Relaxed structures: Ia-3 La2O3(110) on F-43m BP(110)

1 cell of La2O3(110) on 6 of BP(110), with [1-11] along [1-1-4]; the film is strained by −2.2% and −2.2% in the plane and +2.4% along its normal. The learned potential PET-MAD placed the film on the substrate, for up to three pairs of terminations. DFT then relaxed up to 6 Å on each side of the interface, with the rest of the substrate held and the rest of the film rigid, and the same atoms of each slab alone.

The interface (84 B, 40 La, 60 O and 84 P atoms), relaxed in r2SCAN+rVV10:
268
Lattice="3.201 9.0539 0 -9.6031 0 0 0 0 56" pbc="T T F"
P -6.402 1.087 6.91
P -3.201 1.087 6.91
P 0.001 1.087 6.91
P -6.402 5.614 6.91
P -3.201 5.614 6.91
P 0 5.614 6.91
B -8.002 2.029 7.38
B -4.801 2.029 7.38
B -1.599 2.029 7.38
B -4.8 6.556 7.38
B -1.599 6.556 7.38
B 1.602 6.556 7.38
B -6.402 0.004 8.628
B -3.201 0.004 8.628
B 0 0.004 8.628
B -6.402 4.531 8.628
B -3.201 4.531 8.628
B 0 4.531 8.628
P -8.002 3.427 8.651
P -4.801 3.427 8.651
P -1.6 3.427 8.651
P -4.801 7.954 8.651
P -1.6 7.954 8.651
P 1.601 7.954 8.651
P -6.401 1.128 10.248
P -3.2 1.128 10.248
P 0.001 1.128 10.248
P -6.401 5.655 10.248
P -3.2 5.655 10.248
P 0.001 5.655 10.248
B -8.002 2.262 10.261
B -4.801 2.262 10.261
B -1.599 2.262 10.261
B -4.801 6.789 10.261
B -1.599 6.789 10.261
B 1.602 6.789 10.261
B -6.402 0 11.855
B -3.201 0 11.855
B 0 0 11.855
P -8.003 3.395 11.855
P -4.802 3.395 11.855
P -1.6 3.395 11.855
B -6.402 4.527 11.855
B -3.201 4.527 11.855
B 0 4.527 11.855
P -4.802 7.922 11.855
P -1.6 7.922 11.855
P 1.601 7.922 11.855
P -6.402 1.132 13.455
P -3.201 1.132 13.455
P 0 1.132 13.455
B -8.003 2.264 13.455
B -4.802 2.264 13.455
B -1.601 2.264 13.455
P -6.402 5.659 13.455
P -3.201 5.659 13.455
P 0 5.659 13.455
B -4.802 6.79 13.455
B -1.6 6.79 13.455
B 1.601 6.79 13.455
B -6.402 0 15.056
B -3.201 0 15.056
B 0 0 15.056
P -8.003 3.395 15.056
P -4.802 3.395 15.056
P -1.6 3.395 15.056
B -6.402 4.527 15.056
B -3.201 4.527 15.056
B 0 4.527 15.056
P -4.802 7.922 15.056
P -1.6 7.922 15.056
P 1.601 7.922 15.056
P -6.402 1.132 16.656
P -3.201 1.132 16.656
P 0 1.132 16.656
B -8.003 2.264 16.656
B -4.802 2.264 16.656
B -1.601 2.264 16.656
P -6.402 5.659 16.656
P -3.201 5.659 16.656
P 0 5.659 16.656
B -4.802 6.79 16.656
B -1.6 6.79 16.656
B 1.601 6.79 16.656
B -6.402 0 18.257
B -3.201 0 18.257
B 0 0 18.257
P -8.003 3.395 18.257
P -4.802 3.395 18.257
P -1.6 3.395 18.257
B -6.402 4.527 18.257
B -3.201 4.527 18.257
B 0 4.527 18.257
P -4.802 7.922 18.257
P -1.6 7.922 18.257
P 1.601 7.922 18.257
P -6.402 1.132 19.857
P -3.201 1.132 19.857
P 0 1.132 19.857
B -8.003 2.264 19.857
B -4.802 2.264 19.857
B -1.601 2.264 19.857
P -6.402 5.659 19.857
P -3.201 5.659 19.857
P 0 5.659 19.857
B -4.802 6.79 19.857
B -1.6 6.79 19.857
B 1.601 6.79 19.857
B -6.402 0 21.458
B -3.201 0 21.458
B 0 0 21.458
P -8.003 3.395 21.458
P -4.802 3.395 21.458
P -1.6 3.395 21.458
B -6.402 4.527 21.458
B -3.201 4.527 21.458
B 0 4.527 21.458
P -4.802 7.922 21.458
P -1.6 7.922 21.458
P 1.601 7.922 21.458
P -6.402 1.13 23.058
P -3.203 1.132 23.062
P -0.004 1.132 23.063
B -8.004 2.262 23.053
B -4.801 2.266 23.061
B -1.605 2.269 23.071
P -6.403 5.667 23.052
P -3.201 5.655 23.083
P -0.004 5.664 23.055
B -4.8 6.792 23.063
B -1.603 6.793 23.056
B 1.598 6.794 23.059
P -8.008 3.402 24.646
B -6.401 4.522 24.635
B -0.003 4.526 24.642
B -3.204 9.035 24.644
P -4.798 3.4 24.664
P -1.605 3.407 24.685
B -3.207 4.535 24.71
P -4.804 7.91 24.68
P -1.603 7.907 24.67
P 1.597 7.91 24.677
B 0 9.046 24.659
B 3.197 9.043 24.659
P -6.407 1.177 26.225
B -8.008 2.258 26.219
P -3.185 1.189 26.268
P -0.012 1.173 26.261
B -4.809 2.268 26.253
B -1.588 2.308 26.309
P -6.394 5.668 26.266
P -0.014 5.66 26.271
B -1.626 6.742 26.253
B -4.785 6.771 26.284
B 1.592 6.761 26.277
P -3.213 5.616 26.375
B -6.376 4.218 27.485
B -3.213 8.846 27.478
B 0.025 8.82 27.495
B -0.02 4.262 27.554
B -6.407 8.853 27.555
P -7.993 3.32 27.93
P -1.605 7.914 27.868
P -4.81 3.263 27.98
P -4.805 7.91 27.982
P 1.615 7.863 27.993
P -1.598 3.337 28.066
B -3.24 4.541 28.138
O -3.37 5.19 29.364
La -5.869 5.103 30.427
O -0.468 7.201 30.608
O -0.664 0.64 30.717
La 0.432 2.599 30.743
La -2.771 7.273 30.652
La -2.961 0.26 30.895
O 1.616 4.681 30.942
O -5.423 0.382 31.002
O -5.072 6.881 31.401
O -5.341 3.976 32.388
La 0.251 5.951 32.38
O -8.145 1.559 32.529
O -0.668 3.624 32.528
La -2.98 4.054 32.71
La -6.152 8.556 32.654
O -3.349 1.74 32.786
O -2.144 6.276 32.778
O 1.135 8.126 32.823
La -5.796 1.641 32.89
La 0.566 2.816 34.486
O 1.219 5.199 34.524
O -5.224 7.199 34.494
O -5.162 0.118 34.65
La -2.775 0.4 34.727
La -6.007 4.969 34.676
O -0.397 0.69 34.793
O -3.572 4.608 34.89
O -6.731 2.703 35.013
La -2.924 7.056 34.957
La -6.137 8.209 36.52
O -3.505 1.755 36.618
O -0.294 3.492 36.637
O 1.005 8.122 36.675
La -5.829 1.306 36.768
La 0.611 5.787 36.775
O -6.516 5.875 36.91
O -1.721 6.197 36.866
O -3.817 8.326 36.922
La -2.63 3.912 37.022
O -6.795 2.622 38.523
O -0.129 0.311 38.605
La -2.609 0.485 38.57
La 0.419 2.668 38.823
O -3.828 5.044 38.751
La -2.779 7.192 38.822
O -4.928 0.284 38.896
O 0.968 5.022 39.038
O -1.964 2.709 39.12
La -6.153 4.845 39.076
La -6.131 1.418 40.622
O -1.746 6.06 40.721
O 0.957 8.505 40.736
O -3.843 8.192 40.778
La -2.929 4.026 40.875
La -6.172 8.602 40.87
O -8.468 1.845 41.01
O -5.251 3.572 41.023
O -6.564 6.264 40.97
La 0.578 6.175 41.124
O -2.027 2.666 42.626
O -5.186 0.67 42.711
La -2.654 7.336 42.675
La -2.782 0.402 42.925
O 1.248 4.653 42.853
La -5.979 4.926 42.925
O -3.605 5.205 43.001
O -0.381 0.136 43.14
La 0.293 2.523 43.176
O -0.334 7.192 43.222
La -2.922 3.666 44.721
O -5.401 3.58 44.847
O -6.723 6.293 44.801
O -3.532 8.024 44.812
La -5.783 1.263 44.961
O -8.117 1.653 45.045
La 0.56 5.828 44.957
O -3.292 1.32 45.13
O -0.607 3.782 45.123
La -5.837 8.447 45.177
La -5.851 4.992 46.737
O -0.428 7.118 46.747
O -3.374 4.828 46.771
O -0.569 0.484 47.01
La -2.801 7.197 47.002
La 0.466 2.679 47.082
O 1.437 4.859 47.071
O -5.436 0.52 47.236
La -2.927 0.322 47.337
O -5.198 7.225 47.353
O -0.789 3.752 48.67
La 0.131 5.952 48.741
O -5.516 3.857 48.772
O -8.054 1.348 48.889
La -6.139 8.518 48.947
O -3.48 1.776 49.026
La -3.007 4.094 48.953
O -2.154 6.365 49.084
O 1.344 7.914 49.083
La -5.791 1.696 49.196

The strained slab of Ia-3 La2O3(110) alone (40 La and 60 O atoms), relaxed in r2SCAN+rVV10:
100
Lattice="3.201 9.0539 0 -9.6031 0 0 0 0 32" pbc="T T F"
O -3.396 4.861 6.647
O -0.492 7.235 6.597
La -5.709 5.037 6.651
O -0.8 0.811 6.826
La 0.437 2.665 6.903
O 1.626 4.662 6.912
La -2.771 7.21 6.865
La -3.043 0.312 7.074
O -5.478 0.437 7.146
O -5.212 7.096 7.242
La 0.297 5.975 8.43
O -8.188 1.602 8.648
O -0.612 3.687 8.643
O -5.435 4.042 8.688
La -2.969 4.09 8.821
La -6.199 8.603 8.756
O -2.08 6.396 8.942
O 1.088 8.161 8.923
O -3.41 1.762 8.96
La -5.833 1.67 9.082
La 0.528 2.87 10.641
O 1.181 5.258 10.641
O -5.259 7.256 10.572
O -5.191 0.17 10.821
La -2.808 0.425 10.881
O -0.434 0.729 10.927
La -6.015 4.997 10.87
O -3.606 4.709 11.09
La -2.947 7.091 11.115
O -6.793 2.722 11.184
La -6.162 8.257 12.671
O -3.529 1.803 12.769
O -0.318 3.539 12.788
O 0.981 8.169 12.826
La -5.853 1.353 12.919
La 0.587 5.835 12.926
O -1.745 6.244 13.016
O -6.54 5.923 13.06
O -3.842 8.373 13.073
La -2.654 3.959 13.172
La -2.633 0.532 14.721
O -6.819 2.67 14.674
O -0.153 0.359 14.755
O -3.852 5.092 14.902
O -4.952 0.332 15.046
La 0.395 2.715 14.974
La -2.803 7.239 14.973
La -6.178 4.892 15.227
O 0.944 5.069 15.189
O -1.988 2.757 15.271
La -6.155 1.466 16.773
O -1.77 6.107 16.871
O -3.867 8.239 16.929
O 0.933 8.553 16.887
La -2.953 4.074 17.026
La -6.196 8.649 17.021
O -6.588 6.311 17.12
O -8.492 1.893 17.161
O -5.275 3.619 17.174
La 0.554 6.223 17.275
O -2.051 2.713 18.776
La -2.678 7.384 18.826
O -5.21 0.718 18.861
O 1.224 4.7 19.003
La -2.806 0.449 19.075
La -6.003 4.973 19.076
O -3.629 5.253 19.151
O -0.405 0.183 19.29
La 0.268 2.57 19.326
O -0.358 7.239 19.372
La -2.946 3.714 20.872
O -5.426 3.627 20.998
O -6.747 6.34 20.952
O -3.556 8.071 20.963
La -5.807 1.31 21.112
La 0.536 5.876 21.108
O -8.141 1.7 21.195
O -3.316 1.368 21.28
O -0.631 3.83 21.274
La -5.861 8.494 21.328
O -3.398 4.876 22.922
La -5.875 5.039 22.888
O -0.453 7.165 22.898
O -0.593 0.532 23.161
La 0.442 2.726 23.233
O 1.413 4.907 23.222
La -2.825 7.244 23.153
O -5.46 0.568 23.387
La -2.951 0.369 23.488
O -5.222 7.272 23.504
O -0.813 3.799 24.821
O -5.54 3.905 24.923
La 0.107 5.999 24.892
O -8.078 1.395 25.04
La -3.031 4.142 25.103
La -6.163 8.566 25.098
O -3.504 1.823 25.176
O -2.179 6.412 25.235
O 1.32 7.962 25.233
La -5.815 1.743 25.347

The interface (84 B, 40 La, 60 O and 84 P atoms), relaxed in r2SCAN+rVV10:
268
Lattice="3.201 9.0539 0 -9.6031 0 0 0 0 56" pbc="T T F"
P -6.402 1.087 6.792
P -3.201 1.087 6.792
P 0.001 1.087 6.792
P -6.402 5.614 6.792
P -3.201 5.614 6.792
P 0 5.614 6.792
B -8.002 2.029 7.262
B -4.801 2.029 7.262
B -1.599 2.029 7.262
B -4.8 6.556 7.262
B -1.599 6.556 7.262
B 1.602 6.556 7.262
B -6.402 0.004 8.51
B -3.201 0.004 8.51
B 0 0.004 8.51
P -8.002 3.427 8.533
P -4.801 3.427 8.533
P -1.6 3.427 8.533
B -6.402 4.531 8.51
B -3.201 4.531 8.51
B 0 4.531 8.51
P -4.801 7.954 8.533
P -1.6 7.954 8.533
P 1.601 7.954 8.533
P -6.401 1.128 10.13
P -3.2 1.128 10.13
P 0.001 1.128 10.13
B -8.002 2.262 10.143
B -4.801 2.262 10.143
B -1.599 2.262 10.143
P -6.401 5.655 10.13
P -3.2 5.655 10.13
P 0.001 5.655 10.13
B -4.801 6.789 10.143
B -1.599 6.789 10.143
B 1.602 6.789 10.143
B -6.402 0 11.737
B -3.201 0 11.737
B 0 0 11.737
P -8.003 3.395 11.737
P -4.802 3.395 11.737
P -1.6 3.395 11.737
B -6.402 4.527 11.737
B -3.201 4.527 11.737
B 0 4.527 11.737
P -4.802 7.922 11.737
P -1.6 7.922 11.737
P 1.601 7.922 11.737
P -6.402 1.132 13.337
P -3.201 1.132 13.337
P 0 1.132 13.337
B -8.003 2.264 13.337
B -4.802 2.264 13.337
B -1.601 2.264 13.337
P -6.402 5.659 13.337
P -3.201 5.659 13.337
P 0 5.659 13.337
B -4.802 6.79 13.337
B -1.6 6.79 13.337
B 1.601 6.79 13.337
B -6.402 0 14.938
B -3.201 0 14.938
B 0 0 14.938
P -8.003 3.395 14.938
P -4.802 3.395 14.938
P -1.6 3.395 14.938
B -6.402 4.527 14.938
B -3.201 4.527 14.938
B 0 4.527 14.938
P -4.802 7.922 14.938
P -1.6 7.922 14.938
P 1.601 7.922 14.938
P -6.402 1.132 16.538
P -3.201 1.132 16.538
P 0 1.132 16.538
B -8.003 2.264 16.538
B -4.802 2.264 16.538
B -1.601 2.264 16.538
P -6.402 5.659 16.538
P -3.201 5.659 16.538
P 0 5.659 16.538
B -4.802 6.79 16.538
B -1.6 6.79 16.538
B 1.601 6.79 16.538
B -6.402 0 18.139
B -3.201 0 18.139
B 0 0 18.139
P -8.003 3.395 18.139
P -4.802 3.395 18.139
P -1.6 3.395 18.139
B -6.402 4.527 18.139
B -3.201 4.527 18.139
B 0 4.527 18.139
P -4.802 7.922 18.139
P -1.6 7.922 18.139
P 1.601 7.922 18.139
P -6.402 1.132 19.739
P -3.201 1.132 19.739
P 0 1.132 19.739
B -8.003 2.264 19.739
B -4.802 2.264 19.739
B -1.601 2.264 19.739
P -6.402 5.659 19.739
P -3.201 5.659 19.739
P 0 5.659 19.739
B -4.802 6.79 19.739
B -1.6 6.79 19.739
B 1.601 6.79 19.739
B -6.402 0 21.34
B -3.201 0 21.34
B 0 0 21.34
P -8.003 3.395 21.34
P -4.802 3.395 21.34
P -1.6 3.395 21.34
B -6.402 4.527 21.34
B -3.201 4.527 21.34
B 0 4.527 21.34
P -4.802 7.922 21.34
P -1.6 7.922 21.34
P 1.601 7.922 21.34
P -6.403 1.135 22.942
P -3.201 1.134 22.944
P 0 1.135 22.943
B -8.004 2.268 22.945
B -4.801 2.266 22.939
B -1.601 2.268 22.949
P -6.404 5.663 22.938
P -3.201 5.661 22.948
P -0.002 5.662 22.944
B -4.802 6.793 22.946
B -1.602 6.796 22.946
B 1.599 6.794 22.94
P -4.805 3.393 24.545
B -6.4 4.525 24.529
B -3.203 4.523 24.548
B -0.004 4.527 24.544
P 1.6 7.92 24.549
B -6.402 9.048 24.538
B -3.206 9.05 24.537
B 0 9.053 24.544
P -8.005 3.4 24.555
P -1.602 3.396 24.565
P -4.8 7.917 24.561
P -1.604 7.922 24.559
P -6.412 1.157 26.149
B -4.821 2.263 26.137
P -6.396 5.68 26.149
B 1.603 6.776 26.138
P -3.209 1.171 26.157
P -0.002 1.16 26.157
B -8.007 2.266 26.157
B -1.604 2.275 26.18
P -3.196 5.665 26.185
P -0.006 5.69 26.16
B -4.795 6.785 26.172
B -1.604 6.794 26.168
B -6.383 4.261 27.394
B -6.383 8.797 27.411
B -3.205 8.828 27.439
B -0.004 8.834 27.429
B -3.194 4.262 27.488
B -0.015 4.335 27.477
P 1.608 7.864 27.831
P -4.805 3.294 27.877
P -1.58 3.335 27.934
P -8.015 3.361 27.868
P -4.79 7.86 27.922
P -1.606 7.879 27.886
La -0.142 1.271 30.457
O -0.57 5.589 30.528
O -2.494 1.128 30.59
O -4.058 4.103 30.551
La -6.228 3.403 30.79
La 0.314 7.865 30.753
O -7.487 1.51 30.922
La -2.876 6.082 30.91
O 2.758 8.215 31.012
O -1.889 8.215 31.134
La -3.003 2.616 32.305
O -0.524 2.417 32.415
O -7.152 4.75 32.364
O -4.172 7.12 32.63
La -6.405 0.243 32.665
O -5.341 2.45 32.712
La 0.057 4.78 32.666
O -2.318 4.862 32.907
La -6.487 6.981 32.975
O 0.64 7.107 32.959
La -6.522 3.535 34.527
O -2.649 1.617 34.557
O -2.131 8.178 34.622
O -7.437 1.284 34.678
La -0.175 1.681 34.729
La -3.296 6.141 34.735
O 0.764 3.967 34.876
O -5.615 5.685 34.918
O 2.668 8.407 34.865
La 0.198 8.316 34.985
La -6.221 0.395 36.542
O -2.4 4.79 36.495
O -5.558 2.792 36.577
O 0.873 6.78 36.723
La -3.153 2.523 36.795
La -6.356 7.053 36.794
O -3.982 7.329 36.867
O -0.751 2.255 37.01
La -0.091 4.654 37.048
O -3.909 0.261 37.092
La -3.314 5.818 38.594
O -7.074 1.084 38.708
O -5.768 5.716 38.75
O 2.524 8.404 38.692
La -6.157 3.384 38.842
La 0.213 7.967 38.847
O 1.111 3.794 38.941
O -3.69 3.471 38.982
O -0.99 5.929 38.995
La 0.207 1.503 39.096
O -3.97 0.217 40.597
La -6.178 7.123 40.647
O -3.704 6.957 40.682
O -1.005 2.642 40.825
La -6.357 0.26 40.896
La 0.044 4.791 40.897
O 1.099 6.936 40.972
La -3.332 2.451 41.148
O -5.807 2.612 41.111
O -8.742 0.304 41.193
La -0.114 8.074 42.697
O 1.08 3.654 42.795
O -5.815 6.103 42.814
La -0.118 1.613 42.945
O -1.017 5.783 42.852
O -3.741 3.855 43.043
La -3.349 6.191 42.952
O -2.432 1.169 43.099
O -2.441 8.496 43.087
La -6.198 3.76 43.199
O -8.773 0.255 44.675
La 0.18 4.932 44.741
O 0.846 7.315 44.758
O -5.528 2.244 44.934
La -3.156 2.55 44.976
O -0.782 2.81 45.035
La -6.358 7.035 44.985
La -6.489 0.115 45.211
O -3.947 6.775 45.226
O -7.102 4.771 45.284
La -0.128 1.313 46.763
O -2.559 1.212 46.891
O -3.852 3.863 46.922
O -0.704 5.633 46.892
La 0.183 7.949 47.011
La -6.173 3.448 47.096
O -7.379 1.379 47.209
O 2.664 7.986 47.154
O -2.165 8.346 47.231
La -3.088 6.053 47.426
O -7.14 4.917 48.627
O -0.464 2.504 48.708
La -2.921 2.645 48.766
La -6.414 0.327 48.967
O -5.165 2.158 49.042
La 0 4.804 48.954
O -4.393 7.39 48.987
O -2.283 4.786 49.223
La -6.673 7.008 49.205
O 0.62 7.17 49.17

The strained slab of Ia-3 La2O3(110) alone (40 La and 60 O atoms), relaxed in r2SCAN+rVV10:
100
Lattice="3.201 9.0539 0 -9.6031 0 0 0 0 32" pbc="T T F"
La -0.146 1.259 6.636
O -4.059 4.093 6.741
O -0.593 5.667 6.723
O -2.449 1.164 6.795
La 0.286 7.906 6.846
La -6.189 3.476 6.9
O -7.477 1.598 6.952
O 2.767 8.168 7.038
La -2.871 6.068 7.085
O -1.922 8.245 7.173
La -2.997 2.645 8.477
O -7.141 4.792 8.487
O -0.495 2.436 8.582
La -6.397 0.284 8.746
O -5.357 2.477 8.818
La 0.069 4.818 8.807
O -4.176 7.17 8.762
O 0.637 7.18 9.046
O -2.303 4.898 9.077
La -6.492 7.016 9.092
La -6.514 3.566 10.647
O -2.649 1.645 10.707
O -2.127 8.231 10.724
O -7.427 1.312 10.785
La -0.16 1.714 10.876
La -3.301 6.196 10.872
O 0.785 4.006 11.017
O -5.618 5.725 11.037
O 2.667 8.437 10.981
La 0.199 8.354 11.11
O -2.4 4.829 12.621
La -6.221 0.434 12.668
O -5.558 2.83 12.703
O 0.872 6.819 12.849
La -3.154 2.561 12.921
La -6.357 7.092 12.92
O -3.982 7.368 12.993
O -0.751 2.294 13.136
O -3.909 0.3 13.218
La -0.091 4.692 13.174
La -3.314 5.856 14.72
O -7.074 1.122 14.834
O 2.524 8.443 14.818
O -5.769 5.755 14.876
La -6.158 3.423 14.968
La 0.212 8.005 14.973
O -3.691 3.51 15.108
O 1.11 3.833 15.067
O -0.99 5.968 15.121
La 0.206 1.542 15.222
O -3.971 0.256 16.723
O -3.705 6.996 16.808
La -6.179 7.161 16.773
La -6.357 0.299 17.022
O -1.006 2.681 16.951
La 0.043 4.83 17.023
O 1.098 6.975 17.098
O -5.808 2.651 17.237
O -8.743 0.343 17.319
La -3.333 2.49 17.273
La -0.115 8.113 18.823
O 1.08 3.692 18.921
O -5.815 6.141 18.94
O -1.018 5.822 18.978
La -0.119 1.651 19.071
La -3.35 6.229 19.078
O -2.433 1.208 19.225
O -3.741 3.894 19.169
O -2.441 8.534 19.213
La -6.199 3.798 19.325
O -8.774 0.293 20.801
La 0.18 4.971 20.867
O 0.845 7.353 20.884
O -5.529 2.282 21.06
La -3.157 2.588 21.102
La -6.358 7.074 21.111
O -0.783 2.848 21.161
La -6.489 0.154 21.337
O -7.102 4.809 21.41
O -3.948 6.814 21.352
La -0.129 1.352 22.889
O -2.559 1.25 23.017
O -3.853 3.901 23.048
O -0.705 5.672 23.018
La 0.183 7.987 23.137
La -6.173 3.487 23.222
O -7.38 1.417 23.335
O 2.663 8.024 23.28
O -2.165 8.384 23.357
La -3.089 6.092 23.552
O -0.465 2.543 24.834
O -7.141 4.956 24.753
La -2.921 2.684 24.892
La -6.415 0.366 25.093
La -0.001 4.843 25.08
O -4.394 7.429 25.113
O -5.165 2.197 25.168
O -2.284 4.825 25.349
La -6.673 7.046 25.331
O 0.619 7.209 25.296
